Relaxed point defects in BaAgSmSrO5 (Pmc21)

Each is one defect in a periodic cell, named by the atoms that it adds and removes. Nearby atoms may have rearranged, and its site needn't be the most stable one. Unless it was free, the lattice is the bulk crystal's, which may come from another functional.

One interstitial Sr atom (Ag8Ba8O40Sm8Sr9, charge +1, atomic moments summing to 1 μB), loosely relaxed in r2SCAN:
73
Lattice="-5.9557 6.8119 6.7763 -5.9557 6.8119 -6.7763 -5.9557 -6.8119 6.7763" pbc="T T T"
O -7.462 6.177 -4.33
Ag -5.954 5.268 -3.403
O -4.536 4.272 -2.453
O -7.369 4.284 -2.425
Sm -9.057 6.214 -2.169
Sr -8.946 2.824 -1.192
Sr -2.989 2.815 -1.2
Sr -9.069 9.754 -1.094
O -7.454 7.508 -0.992
O -10.527 7.444 -0.907
Ag -5.957 1.583 -0.06
Ba -5.949 5.066 -0.115
O -8.894 5.294 -0.075
Ag -11.899 1.638 0.05
Ba -11.863 11.965 0.002
Ba -11.899 5.08 0.052
Ag -11.924 8.425 0.071
O -4.55 2.546 0.893
O -7.376 2.577 0.857
O -10.482 9.371 0.999
Sm -8.75 0.3 1.053
Sm -3.075 0.419 1.068
O -10.447 2.59 1.073
Sm -8.927 7.412 1.15
Sr -8.758 4.214 1.95
O -7.274 -1.133 1.988
O -4.514 -0.771 2.377
O -13.431 6.16 2.431
O -10.384 6.186 2.382
O -7.356 6.235 2.378
O -10.459 -0.438 2.539
Ag -5.965 -1.69 3.323
O -8.161 1.036 3.345
O -3.248 1.517 3.373
Ba -12.851 1.756 3.402
Ba -5.826 1.847 3.352
Sr -10.056 2.042 3.387
Ag -11.889 5.111 3.358
Ag -5.971 5.222 3.355
O -14.898 8.405 3.413
O -8.91 8.386 3.389
Ba -11.91 8.513 3.368
O -7.416 4.241 4.247
O -10.266 4.211 4.349
O -4.575 4.291 4.349
O -7.397 -2.525 4.416
O -13.473 4.2 4.372
O -4.563 -2.5 4.473
Sm -14.891 6.268 4.508
Sm -8.923 6.285 4.485
Sm -8.869 -0.685 4.7
O -10.474 0.864 5.509
O -13.33 7.351 5.813
O -10.458 7.386 5.821
O -7.36 7.442 5.828
Sr -8.713 3.027 5.863
O -16.387 7.477 5.888
O -7.448 0.567 6.089
Ba -11.841 4.942 6.642
Ag -11.897 1.637 6.678
O -15.045 5.183 6.748
O -9.139 -1.533 6.8
O -8.869 5.226 6.778
O -7.488 -4.268 7.722
O -10.459 2.517 7.721
O -13.301 2.494 7.762
O -7.324 2.599 7.874
Sm -8.933 0.558 8.015
Sr -9.047 -2.785 8.903
Sr -14.886 3.869 9.019
Sr -8.937 3.922 9.067
O -10.487 -0.581 9.267
Ba -11.919 1.738 10.137

One interstitial Sm atom (Ag8Ba8O40Sm9Sr8, charge +3), loosely relaxed in r2SCAN:
73
Lattice="-5.9557 6.8119 6.7763 -5.9557 6.8119 -6.7763 -5.9557 -6.8119 6.7763" pbc="T T T"
O -7.46 6.237 -4.328
Ag -5.941 5.337 -3.406
O -4.507 4.345 -2.461
O -7.352 4.351 -2.421
Sm -9.057 6.277 -2.172
Sr -8.927 2.873 -1.227
Sr -2.96 2.872 -1.204
Sr -9.055 9.844 -1.097
O -7.458 7.551 -0.982
O -10.48 7.477 -0.85
Ba -5.895 5.147 -0.142
Ag -5.947 1.684 -0.042
O -8.885 5.296 -0.004
Ba -11.816 12.063 0.045
Ag -11.868 1.734 0.073
Ag -11.896 8.485 0.074
O -4.507 2.602 0.893
O -7.35 2.751 0.882
O -10.454 9.442 0.993
Sm -8.715 0.357 1.059
Sm -3.068 0.48 1.067
O -10.413 2.73 1.089
Sm -8.915 7.499 1.15
Sm -8.773 4.253 1.879
O -7.249 -1.091 1.974
O -4.488 -0.751 2.332
O -7.372 6.177 2.25
O -10.375 6.093 2.366
O -10.453 -0.4 2.484
O -13.312 6.229 2.475
Ag -5.938 -1.63 3.316
O -8.154 1.094 3.315
Ag -11.865 5.194 3.345
Ag -5.98 5.269 3.318
O -3.263 1.565 3.389
Ba -12.876 1.818 3.413
Ba -5.823 1.916 3.367
Sr -10.087 2.008 3.411
O -8.887 8.386 3.372
O -14.849 8.454 3.393
Ba -11.927 8.655 3.391
O -7.517 4.269 4.051
O -10.339 4.259 4.236
O -13.369 4.325 4.325
O -7.369 -2.473 4.406
O -4.603 4.366 4.373
O -4.539 -2.43 4.475
Sm -14.884 6.361 4.527
Sm -8.907 6.353 4.509
Sm -8.823 -0.633 4.705
O -10.448 0.88 5.54
Sr -8.687 3.09 5.829
O -13.335 7.478 5.83
O -10.473 7.457 5.828
O -7.314 7.532 5.849
O -16.361 7.57 5.928
O -7.42 0.636 6.083
Ag -11.882 1.672 6.683
Ba -11.819 5.008 6.678
O -14.992 5.254 6.709
O -8.848 5.299 6.692
Ba -5.974 -1.681 6.779
O -9.071 -1.467 6.822
O -7.454 -4.183 7.727
O -10.427 2.552 7.705
O -13.291 2.538 7.757
O -7.315 2.666 7.839
Sm -8.902 0.622 8.006
Sr -9.043 -2.717 8.894
Sr -14.863 3.933 9.023
Sr -8.91 3.99 9.046
O -10.455 -0.511 9.312
Ba -11.885 1.811 10.139

One interstitial Sm atom (Ag8Ba8O40Sm9Sr8, charge +2, atomic moments summing to 1 μB), loosely relaxed in r2SCAN:
73
Lattice="-5.9557 6.8119 6.7763 -5.9557 6.8119 -6.7763 -5.9557 -6.8119 6.7763" pbc="T T T"
O -7.462 6.242 -4.314
Ag -5.942 5.332 -3.404
O -4.51 4.338 -2.459
O -7.354 4.346 -2.421
Sm -9.05 6.285 -2.178
Sr -8.935 2.871 -1.217
Sr -2.956 2.864 -1.202
Sr -9.061 9.837 -1.092
O -7.451 7.56 -0.989
O -10.49 7.469 -0.852
Ba -5.901 5.143 -0.14
Ag -5.947 1.683 -0.042
Ba -11.93 5.128 0.027
O -8.862 5.301 -0.019
Ba -11.813 12.085 0.029
Ag -11.868 1.734 0.071
Ag -11.899 8.483 0.074
O -4.507 2.602 0.899
O -7.351 2.753 0.885
Sm -8.728 0.362 1.05
O -10.461 9.437 1
Sm -3.053 0.489 1.059
O -10.367 2.731 1.115
Sm -8.912 7.503 1.143
Sm -8.784 4.274 1.888
O -7.244 -1.098 1.956
O -7.362 6.197 2.249
O -4.486 -0.736 2.342
O -10.328 6.098 2.336
O -10.45 -0.404 2.495
O -13.351 6.246 2.454
Ag -5.939 -1.628 3.311
O -8.14 1.072 3.318
Ag -11.865 5.182 3.344
Ag -5.977 5.273 3.317
O -3.264 1.565 3.405
Ba -12.873 1.847 3.401
Ba -5.819 1.92 3.357
Sr -10.07 2.01 3.418
O -8.896 8.398 3.364
O -14.856 8.472 3.392
Ba -11.93 8.625 3.384
O -7.516 4.265 4.048
O -10.276 4.239 4.245
O -13.422 4.3 4.344
O -7.373 -2.471 4.402
O -4.601 4.366 4.38
O -4.541 -2.424 4.479
Sm -8.913 6.347 4.497
Sm -14.876 6.351 4.516
Sm -8.831 -0.64 4.707
O -10.448 0.88 5.544
Sr -8.684 3.095 5.84
O -13.336 7.47 5.829
O -10.469 7.453 5.826
O -7.345 7.509 5.815
O -16.33 7.553 5.91
O -7.422 0.631 6.084
Ag -11.881 1.683 6.683
Ba -11.825 5.007 6.654
O -15.002 5.242 6.732
O -8.849 5.29 6.715
O -9.082 -1.472 6.814
O -7.504 -4.199 7.739
O -10.433 2.571 7.705
O -13.285 2.55 7.761
O -7.312 2.666 7.849
Sm -8.905 0.627 8.007
Sr -9.042 -2.702 8.902
Sr -14.866 3.934 9.021
Sr -8.912 3.995 9.049
O -10.454 -0.501 9.303
Ba -11.889 1.805 10.156

O in place of one Ag atom (Ag7Ba8O41Sm8Sr8, charge -1), loosely relaxed in r2SCAN:
72
Lattice="-5.9557 6.8119 6.7763 -5.9557 6.8119 -6.7763 -5.9557 -6.8119 6.7763" pbc="T T T"
O -7.396 6.103 -4.431
Ag -5.958 5.181 -3.426
O -8.907 8.384 -3.414
O -7.395 4.363 -2.363
O -4.514 4.368 -2.369
Sm -8.954 6.308 -2.209
Sr -8.936 2.916 -1.181
Sr -2.98 2.92 -1.179
Sr -8.933 9.689 -1.169
O -10.464 7.504 -0.958
O -7.381 7.487 -0.988
Ba -5.959 5.111 -0.053
Ag -5.957 1.663 -0.031
O -8.91 5.261 -0.012
Ba -11.922 5.099 0.358
O -7.389 2.542 0.994
O -4.525 2.548 0.99
O -10.485 2.572 0.951
O -10.475 9.338 0.992
Sm -8.936 0.507 1.152
Sm -2.981 0.505 1.151
Sm -8.926 7.326 1.176
Sr -8.961 3.968 2.194
O -10.486 -0.708 2.334
O -7.348 6.197 2.428
O -7.398 -0.614 2.466
O -4.525 -0.61 2.46
O -13.516 6.179 2.473
O -10.29 6.174 2.492
Ba -11.917 1.737 3.326
Ba -5.953 1.755 3.35
Ba -11.914 8.177 3.332
Ag -5.957 -1.591 3.413
O -8.982 1.57 3.362
Ag -5.956 5.198 3.375
O -8.832 8.432 3.416
O -11.92 4.616 3.747
O -7.425 4.287 4.34
O -4.503 4.273 4.349
O -7.386 -2.531 4.365
O -4.519 -2.531 4.355
O -13.137 4.103 4.445
O -10.736 4.05 4.452
Sm -14.877 6.358 4.481
Sm -8.942 6.364 4.483
Sm -8.914 -0.502 4.567
Sr -8.94 2.884 5.602
O -10.483 0.665 5.806
O -7.403 0.704 5.803
O -16.427 7.436 5.85
O -13.347 7.492 5.801
O -10.477 7.502 5.794
O -7.396 7.427 5.861
Ag -5.956 -5.172 6.744
Ag -11.912 1.655 6.747
Ba -5.953 5.094 6.743
O -14.823 5.248 6.726
O -9.018 5.25 6.723
O -8.94 -1.552 6.763
Ag -5.957 1.642 6.761
Ba -11.914 5.117 6.768
O -7.385 -4.244 7.731
O -13.326 2.592 7.738
O -10.501 2.588 7.747
O -7.397 2.536 7.754
Sm -8.941 0.515 7.951
Sr -8.911 -2.843 8.974
Sr -14.902 3.93 8.994
Sr -8.923 3.931 8.992
O -10.5 -0.622 9.224
Ba -11.912 1.799 10.126
O -9.011 1.619 10.19

O in place of one Ag atom (Ag7Ba8O41Sm8Sr8, charge -3), loosely relaxed in r2SCAN:
72
Lattice="-5.9557 6.8119 6.7763 -5.9557 6.8119 -6.7763 -5.9557 -6.8119 6.7763" pbc="T T T"
O -7.43 6.063 -4.371
Ag -5.955 5.222 -3.361
O -4.505 4.347 -2.353
O -7.378 4.352 -2.321
Sm -8.87 6.342 -2.237
Sr -8.904 2.84 -1.219
Sr -2.974 2.89 -1.175
Sr -8.992 9.667 -1.11
O -10.465 7.467 -0.983
O -7.357 7.507 -0.979
Ba -11.794 5.103 -0.116
O -8.937 5.25 -0.058
Ag -5.975 1.629 0.026
Ba -5.972 5.078 -0.018
Ag -11.89 8.425 -0.009
Ba -11.907 11.897 0.021
O -10.498 2.586 0.909
O -7.408 2.572 1
O -4.556 2.587 0.977
O -10.477 9.284 1.065
Sm -8.988 0.546 1.215
Sm -2.956 0.489 1.172
Sm -8.895 7.335 1.203
Sr -9.051 4.017 2.213
O -12.676 4.788 2.154
O -7.232 6.174 2.269
O -10.472 -0.716 2.41
O -7.411 -0.568 2.525
O -4.51 -0.557 2.53
O -13.282 6.092 2.513
O -10.232 6.289 2.511
Ag -5.948 -1.632 3.341
O -8.979 1.577 3.394
O -2.985 1.593 3.379
Ba -5.956 1.75 3.37
Ba -12.01 2.481 3.386
Ag -5.939 5.193 3.384
Ba -11.845 8.226 3.358
O -14.632 8.273 3.372
O -8.74 8.451 3.421
O -4.505 -2.647 4.245
O -7.375 -2.552 4.341
O -7.435 4.316 4.303
O -4.628 4.208 4.455
O -10.395 4.28 4.497
Sm -9.024 6.216 4.549
Sm -8.961 -0.482 4.561
O -13.511 4.319 4.637
Sm -14.832 6.174 4.626
Sr -8.908 2.878 5.611
O -7.364 0.679 5.773
O -7.364 7.34 5.835
O -16.411 7.518 5.766
O -10.475 7.5 5.826
O -13.372 7.403 5.949
O -10.432 0.594 5.964
Ba -11.894 5.036 6.535
Ag -5.971 -5.225 6.747
O -8.908 -1.549 6.779
Ag -11.884 1.639 6.787
O -8.939 5.229 6.843
O -15.066 5.282 6.876
O -7.483 -4.4 7.689
O -13.298 2.631 7.739
O -10.449 2.478 7.844
O -7.354 2.526 7.754
Sm -8.909 0.479 7.968
Sr -8.931 -2.878 9.003
Sr -14.893 3.949 9.005
Sr -8.888 3.905 8.993
O -10.377 -0.678 9.316
Ba -11.979 1.738 10.161

O in place of one Ag atom (Ag7Ba8O41Sm8Sr8, charge -2, atomic moments summing to 0.9 μB), loosely relaxed in r2SCAN:
72
Lattice="-5.9557 6.8119 6.7763 -5.9557 6.8119 -6.7763 -5.9557 -6.8119 6.7763" pbc="T T T"
O -7.403 6.11 -4.354
Ag -5.938 5.214 -3.383
O -8.921 8.402 -3.39
O -7.361 4.321 -2.359
O -4.494 4.337 -2.365
Sm -8.885 6.322 -2.229
Sr -8.905 2.869 -1.195
Sr -2.958 2.881 -1.174
Sr -8.976 9.66 -1.147
O -10.457 7.462 -0.964
O -7.335 7.505 -1.022
Ag -5.975 1.626 0.007
Ba -11.816 5.081 0.045
Ba -5.996 5.076 -0.018
O -8.911 5.239 -0.048
Ag -11.89 8.431 -0.008
O -10.502 2.564 0.957
O -7.402 2.555 1.004
O -4.562 2.567 0.975
O -10.475 9.353 1.004
Sm -8.95 0.528 1.2
Sm -2.959 0.484 1.162
Sm -8.91 7.34 1.198
Sr -9.028 3.997 2.234
O -10.459 -0.704 2.383
O -7.314 6.168 2.361
O -10.313 6.287 2.426
O -7.398 -0.601 2.501
O -4.503 -0.601 2.49
O -12.764 4.876 2.472
O -13.343 6.181 2.592
Ag -5.941 -1.623 3.372
O -8.962 1.551 3.383
Ba -5.969 1.743 3.369
Ba -11.912 2.194 3.393
Ag -5.95 5.189 3.385
O -14.75 8.319 3.366
Ba -11.823 8.316 3.357
O -8.817 8.462 3.408
O -4.506 -2.587 4.321
O -7.394 4.273 4.335
O -7.363 -2.535 4.378
O -4.587 4.235 4.419
O -13.47 4.327 4.502
O -10.379 4.256 4.456
Sm -9.033 6.218 4.501
Sm -8.927 -0.504 4.573
Sm -14.877 6.257 4.594
Sr -8.906 2.878 5.61
O -7.36 0.642 5.816
O -7.38 7.385 5.817
O -16.421 7.482 5.81
O -10.466 7.479 5.834
O -10.433 0.621 5.898
O -13.374 7.451 5.885
Ba -11.856 5.038 6.508
Ag -5.973 -5.219 6.757
O -8.881 -1.545 6.828
Ag -11.885 1.628 6.774
Ba -5.981 5.073 6.77
O -14.911 5.242 6.77
O -8.908 5.231 6.824
O -7.447 -4.362 7.733
O -13.297 2.605 7.727
O -10.463 2.502 7.816
O -7.356 2.516 7.773
Sm -8.949 0.509 7.95
Sr -8.996 -2.909 9.009
Sr -14.861 3.943 8.985
Sr -8.9 3.909 9.002
O -10.442 -0.647 9.264
Ba -11.993 1.739 10.155

O in place of one Ba atom (Ag8Ba7O41Sm8Sr8, charge -2), loosely relaxed in r2SCAN:
72
Lattice="-5.9557 6.8119 6.7763 -5.9557 6.8119 -6.7763 -5.9557 -6.8119 6.7763" pbc="T T T"
O -7.387 6.086 -4.36
Ag -5.937 5.154 -3.391
O -8.917 8.344 -3.39
O -7.37 4.234 -2.397
O -4.508 4.198 -2.441
Sm -8.994 6.27 -2.209
Sr -9.029 2.916 -1.157
Sr -8.909 9.662 -1.168
Sr -2.824 2.961 -1.112
O -10.436 7.593 -1.086
O -7.406 7.46 -0.98
Ag -11.904 1.593 0.009
Ag -5.936 1.632 0.01
Ba -6.081 5.043 -0.03
O -8.808 5.264 -0.013
Ag -11.897 8.347 -0.009
O -7.353 2.63 0.94
O -4.486 2.559 0.959
O -10.459 9.229 1.026
Sm -8.911 0.506 1.15
O -10.44 2.377 1.053
Sm -2.972 0.465 1.176
Sm -8.941 7.281 1.162
Sr -9.011 3.936 2.173
O -10.441 -0.685 2.44
O -7.355 -0.608 2.434
O -7.319 6.176 2.392
O -4.515 -0.624 2.476
O -10.377 6.23 2.603
O -13.281 6.465 2.825
O -8.858 1.575 3.297
Ba -11.911 1.724 3.347
Ag -5.95 -1.625 3.388
Ba -5.957 1.747 3.392
Ag -11.883 5.198 3.373
Ag -5.913 5.184 3.371
O -8.881 8.377 3.427
Ba -11.785 8.575 3.43
O -7.437 -2.597 4.196
O -4.488 -2.638 4.207
O -13.327 4.233 4.338
O -10.482 4.165 4.306
O -4.538 4.238 4.412
O -7.384 4.316 4.352
Sm -8.88 -0.448 4.453
Sm -14.871 6.305 4.586
Sm -8.904 6.31 4.554
O -10.529 0.752 5.549
Sr -8.934 2.866 5.578
O -7.434 0.828 5.677
O -7.367 7.438 5.807
O -16.427 7.475 5.789
O -13.357 7.43 5.932
O -10.469 7.398 5.884
O -9.324 -1.464 6.599
Ag -11.886 1.587 6.71
Ba -11.888 5.045 6.74
Ba -5.953 5.048 6.747
O -14.896 5.203 6.777
O -8.929 5.194 6.765
O -7.981 -1.628 7.247
O -10.43 2.458 7.711
O -13.297 2.491 7.762
O -7.335 2.454 7.82
O -7.418 -4.512 7.87
Sm -8.758 0.462 8.03
Sr -14.874 3.887 8.977
Sr -8.903 3.879 8.98
Sr -8.887 -2.987 9.071
O -10.357 -0.717 9.248
Ba -11.87 1.763 10.119
O -8.999 1.582 10.172

O in place of one Ba atom (Ag8Ba7O41Sm8Sr8, charge -4), loosely relaxed in r2SCAN:
72
Lattice="-5.9557 6.8119 6.7763 -5.9557 6.8119 -6.7763 -5.9557 -6.8119 6.7763" pbc="T T T"
O -7.485 6.039 -4.282
Ag -5.973 5.133 -3.377
O -7.37 4.177 -2.359
O -4.517 4.221 -2.416
Sm -8.98 6.27 -2.199
Sr -8.924 9.696 -1.251
Sr -2.867 2.938 -1.175
Sr -9.061 2.925 -1.121
O -10.423 7.615 -1.051
O -7.4 7.5 -1.048
Ag -5.95 1.661 -0.009
Ba -5.932 5.084 -0.025
O -8.79 5.294 -0.013
Ag -11.93 1.67 0.095
O -7.373 2.603 1.033
O -4.429 2.558 0.952
O -10.502 9.276 1.038
O -10.335 2.352 1.111
Sm -8.954 7.339 1.133
Sm -8.899 0.531 1.181
Sm -3.014 0.463 1.173
Sr -8.992 4.003 2.161
O -10.482 -0.673 2.446
O -7.348 -0.561 2.429
O -7.377 6.235 2.42
O -4.538 -0.623 2.458
O -13.378 6.325 2.585
O -10.405 6.271 2.563
Ag -11.904 5.205 3.318
Ag -5.965 -1.614 3.365
O -8.95 1.548 3.422
O -3.1 1.542 3.398
Ba -5.866 1.795 3.365
Ag -5.949 5.225 3.354
O -8.899 8.392 3.384
Ba -11.921 8.541 3.398
Ba -11.702 1.687 3.467
O -7.489 -2.597 4.092
O -4.495 -2.622 4.2
O -10.484 4.229 4.316
O -7.405 4.327 4.35
O -13.336 4.3 4.352
O -4.551 4.316 4.407
Sm -14.926 6.341 4.518
Sm -8.927 6.341 4.533
Sm -8.841 -0.537 4.576
Sr -8.907 2.903 5.591
O -7.428 0.81 5.707
O -16.506 7.556 5.66
O -10.515 7.376 5.821
O -10.45 0.65 5.855
O -13.417 7.47 5.881
O -7.478 7.496 5.883
O -9.141 -1.443 6.711
Ba -11.914 5.084 6.706
Ba -5.953 5.175 6.726
Ag -5.956 1.563 6.775
Ag -11.928 1.653 6.751
O -8.939 5.199 6.761
O -14.969 5.275 6.763
O -7.051 -3.046 7.007
O -13.415 2.57 7.719
O -7.379 2.487 7.79
O -10.476 2.582 7.752
Sm -8.92 0.538 7.918
O -7.329 -4.808 8.325
Sr -8.638 -2.838 8.781
Sr -14.954 3.939 8.941
Sr -8.916 3.903 8.997
O -10.447 -0.618 9.203
O -8.951 1.606 10.154
Ba -11.928 1.821 10.183

O in place of one Ba atom (Ag8Ba7O41Sm8Sr8, charge -1, atomic moments summing to 0.9 μB), loosely relaxed in r2SCAN:
72
Lattice="-5.9557 6.8119 6.7763 -5.9557 6.8119 -6.7763 -5.9557 -6.8119 6.7763" pbc="T T T"
O -7.376 6.078 -4.36
Ag -5.93 5.16 -3.363
O -8.921 8.351 -3.389
O -7.363 4.213 -2.403
O -4.486 4.306 -2.312
Sm -8.987 6.265 -2.185
Sr -2.883 2.801 -1.218
Sr -9.033 2.92 -1.16
Sr -8.912 9.668 -1.173
O -7.333 7.447 -1.023
O -10.405 7.576 -1.015
Ag -5.951 1.625 -0.002
Ba -6.072 5.048 -0.019
O -8.78 5.26 -0.011
O -4.497 2.553 0.948
O -10.457 2.373 1.038
O -7.374 2.565 0.984
O -10.504 9.267 1.04
Sm -8.927 0.508 1.143
Sm -2.981 0.467 1.18
Sm -8.974 7.288 1.154
Sr -9.025 3.939 2.152
O -10.443 -0.699 2.447
O -7.356 6.187 2.423
O -7.381 -0.596 2.455
O -4.526 -0.616 2.477
O -10.413 6.224 2.576
O -13.354 6.381 2.731
O -8.978 1.559 3.345
Ba -11.92 1.711 3.34
Ag -5.923 5.187 3.344
Ag -5.961 -1.619 3.401
Ba -5.936 1.757 3.379
Ag -11.906 5.198 3.364
O -8.914 8.374 3.389
Ba -11.855 8.555 3.408
O -7.437 -2.61 4.222
O -4.494 -2.607 4.231
O -13.33 4.23 4.337
O -10.497 4.19 4.308
O -7.372 4.303 4.349
Sm -8.866 -0.438 4.446
O -4.515 4.262 4.367
Sm -8.918 6.279 4.54
Sm -14.894 6.283 4.584
O -7.403 0.824 5.633
Sr -8.929 2.878 5.571
O -10.476 7.429 5.843
O -7.377 7.449 5.766
O -16.44 7.477 5.765
O -10.394 0.571 5.901
O -13.373 7.46 5.872
O -8.864 -1.675 6.714
Ag -11.876 1.585 6.748
Ba -11.889 5.043 6.733
Ba -5.959 5.042 6.743
Ag -5.959 -5.221 6.765
Ag -5.955 1.546 6.76
O -14.902 5.221 6.767
O -8.934 5.214 6.755
O -7.622 -1.485 7.317
O -13.335 2.509 7.707
O -10.475 2.557 7.736
O -7.427 -4.5 7.843
O -7.377 2.482 7.784
Sm -8.88 0.625 8.058
Sr -14.893 3.899 8.969
Sr -8.916 3.938 8.986
Sr -8.866 -2.997 9.052
O -10.401 -0.77 9.1
O -9.036 1.583 10.136
Ba -11.931 1.792 10.134

O in place of one Ba atom (Ag8Ba7O41Sm8Sr8, charge -3, atomic moments summing to 0.8 μB), relaxed in r2SCAN:
72
Lattice="-5.9557 6.8119 6.7763 -5.9557 6.8119 -6.7763 -5.9557 -6.8119 6.7763" pbc="T T T"
O -7.482 6.013 -4.279
Ag -5.972 5.129 -3.369
O -7.357 4.179 -2.352
O -4.523 4.226 -2.408
Sm -8.999 6.261 -2.183
Sr -8.929 9.697 -1.259
Sr -2.848 2.951 -1.161
Sr -9.065 2.938 -1.124
O -7.38 7.493 -1.016
O -10.421 7.598 -1.009
Ag -5.943 1.658 -0.001
Ba -5.949 5.07 -0.015
O -8.803 5.292 -0.003
Ag -11.909 1.622 0.068
O -4.456 2.562 0.943
O -7.337 2.61 1.013
O -10.52 9.293 1.037
O -10.372 2.325 1.092
Sm -8.974 7.327 1.139
Sm -8.905 0.509 1.195
Sm -3.001 0.459 1.201
Sr -9.007 3.982 2.152
O -10.497 -0.697 2.436
O -7.353 -0.579 2.427
O -7.377 6.214 2.418
O -4.546 -0.64 2.458
O -13.379 6.31 2.568
O -10.408 6.272 2.578
Ag -11.905 5.215 3.322
Ag -5.974 -1.614 3.379
O -3.104 1.525 3.415
O -8.941 1.552 3.388
Ba -11.75 1.696 3.443
Ba -5.876 1.784 3.375
Ag -5.951 5.23 3.365
O -14.887 8.417 3.395
O -8.886 8.395 3.397
Ba -11.934 8.551 3.395
O -7.501 -2.565 4.13
O -4.502 -2.611 4.214
O -10.496 4.238 4.311
O -13.335 4.286 4.322
O -7.4 4.326 4.342
O -4.556 4.315 4.395
Sm -14.918 6.333 4.53
Sm -8.869 -0.531 4.591
Sm -8.928 6.344 4.55
Sr -8.915 2.903 5.569
O -7.425 0.791 5.712
O -16.487 7.533 5.682
O -10.466 0.755 5.792
O -10.519 7.419 5.83
O -13.383 7.479 5.903
O -7.44 7.518 5.855
O -9.2 -1.417 6.738
Ba -11.898 5.081 6.718
Ba -5.938 5.119 6.739
Ag -11.93 1.648 6.751
Ag -5.963 1.565 6.774
O -8.95 5.211 6.752
O -14.947 5.259 6.76
O -6.877 -2.951 6.936
O -13.387 2.555 7.708
O -7.391 2.498 7.768
O -10.516 2.566 7.762
Sm -8.929 0.539 7.925
O -7.334 -4.807 8.239
Sr -8.618 -2.825 8.746
Sr -14.938 3.921 8.952
Sr -8.93 3.894 8.996
O -10.46 -0.583 9.253
Ba -11.932 1.824 10.187

O in place of one Sr atom (Ag8Ba8O41Sm8Sr7, charge -2), loosely relaxed in r2SCAN:
72
Lattice="-5.9557 6.8119 6.7763 -5.9557 6.8119 -6.7763 -5.9557 -6.8119 6.7763" pbc="T T T"
O -7.396 6.068 -4.398
O -8.742 8.374 -3.47
Ag -5.989 5.186 -3.34
O -4.567 4.247 -2.348
O -7.445 4.363 -2.3
Sm -8.968 6.423 -2.341
O -10.642 7.674 -1.387
Sr -2.978 2.802 -1.203
Sr -8.931 9.643 -1.168
Sr -8.944 3.06 -0.927
O -7.487 7.414 -0.831
O -9.542 5.534 -0.178
Ag -5.933 1.536 -0.01
Ba -11.893 11.842 0.024
Ba -5.817 4.994 0.058
O -8.408 5.023 0.638
O -10.425 9.245 0.923
O -7.395 2.365 0.974
O -10.487 2.453 1.003
O -4.54 2.518 0.987
Sm -2.962 0.474 1.126
Sm -8.948 0.528 1.22
Sm -8.839 7.252 1.353
O -10.491 -0.75 2.428
O -4.518 -0.639 2.429
O -13.328 6.105 2.399
O -7.416 -0.667 2.479
O -10.499 6.321 2.661
O -7.283 6.462 2.8
Ba -11.737 1.854 3.332
Ba -6.185 1.858 3.326
Ag -5.95 -1.613 3.401
Ag -11.905 5.187 3.435
Ba -11.871 8.52 3.384
O -8.984 8.451 3.397
O -8.996 1.409 3.464
Ag -5.926 5.209 3.462
O -4.516 -2.613 4.29
O -4.474 4.214 4.344
O -7.373 -2.544 4.405
O -13.356 4.24 4.372
O -10.577 4.263 4.546
Sm -8.96 -0.579 4.579
O -7.28 4.28 4.553
Sm -8.922 6.155 4.556
Sm -14.871 6.281 4.597
Sr -8.937 2.855 5.556
O -10.532 0.554 5.848
O -16.447 7.388 5.841
O -13.281 7.384 5.766
O -7.475 0.62 5.894
O -10.398 7.419 5.851
O -7.444 7.404 5.895
Ag -5.955 1.586 6.714
Ag -5.961 -5.237 6.773
Ba -6.158 -1.806 6.833
O -8.937 -1.618 6.797
Ag -11.933 1.571 6.795
Ba -11.911 5.024 6.794
O -14.881 5.223 6.798
O -8.947 5.17 6.813
O -7.356 -4.21 7.695
O -10.454 2.486 7.734
O -13.296 2.554 7.805
O -7.319 2.463 7.857
Sm -8.924 0.499 7.982
Sr -8.932 -2.949 9.027
Sr -14.893 3.902 8.983
Sr -8.908 3.881 9.02
O -10.467 -0.704 9.184
O -8.956 1.522 10.172
Ba -11.786 1.785 10.206

O in place of one Sr atom (Ag8Ba8O41Sm8Sr7, charge -1, atomic moments summing to 0.8 μB), loosely relaxed in r2SCAN:
72
Lattice="-5.9557 6.8119 6.7763 -5.9557 6.8119 -6.7763 -5.9557 -6.8119 6.7763" pbc="T T T"
O -7.406 6.082 -4.383
O -8.749 8.363 -3.43
Ag -5.991 5.2 -3.336
O -4.563 4.26 -2.352
Sm -8.951 6.427 -2.356
O -7.445 4.379 -2.281
Sr -2.977 2.802 -1.214
O -10.575 7.539 -1.206
Sr -8.927 9.649 -1.155
Sr -8.931 2.871 -1.105
O -7.516 7.331 -0.746
Ag -5.93 1.545 -0.01
O -9.51 5.35 -0.041
Ba -11.905 11.848 0.025
Ba -5.753 4.986 0.055
O -8.424 4.934 0.625
O -10.439 9.284 0.95
O -7.383 2.393 0.978
O -10.477 2.487 0.965
O -4.525 2.505 0.992
Sm -2.957 0.475 1.109
Sm -8.941 0.56 1.223
Sm -8.884 7.366 1.395
O -10.496 -0.716 2.437
O -4.51 -0.628 2.434
O -13.337 6.12 2.414
O -7.403 -0.657 2.467
O -10.501 6.301 2.599
O -7.296 6.416 2.728
Ba -6.165 1.844 3.336
Ba -11.719 1.87 3.312
Ag -5.944 -1.604 3.399
Ag -11.905 5.199 3.429
O -14.897 8.368 3.405
Ba -11.896 8.533 3.39
O -8.961 8.476 3.375
O -8.977 1.418 3.464
Ag -5.93 5.208 3.457
O -4.508 -2.568 4.329
O -7.375 -2.537 4.393
O -13.347 4.243 4.37
O -4.49 4.202 4.351
O -10.564 4.282 4.527
O -7.288 4.279 4.535
Sm -8.919 6.134 4.547
Sm -8.958 -0.562 4.582
Sm -14.878 6.262 4.599
Sr -8.939 2.855 5.555
O -10.543 0.558 5.846
O -16.43 7.421 5.822
O -13.302 7.427 5.758
O -10.407 7.423 5.827
O -7.457 0.622 5.896
O -7.429 7.413 5.857
Ag -5.954 1.585 6.745
Ag -5.955 -5.229 6.759
Ba -6.195 -1.805 6.809
O -8.946 -1.618 6.806
Ag -11.953 1.554 6.804
Ba -11.918 5.034 6.788
O -14.876 5.24 6.784
O -8.937 5.188 6.797
O -7.367 -4.239 7.703
O -10.475 2.493 7.726
O -7.336 2.489 7.832
O -13.319 2.56 7.798
Sm -8.929 0.512 7.994
Sr -8.926 -2.949 9.035
Sr -8.928 3.904 8.994
Sr -14.897 3.962 8.98
O -10.457 -0.692 9.211
Ba -11.848 1.774 10.198
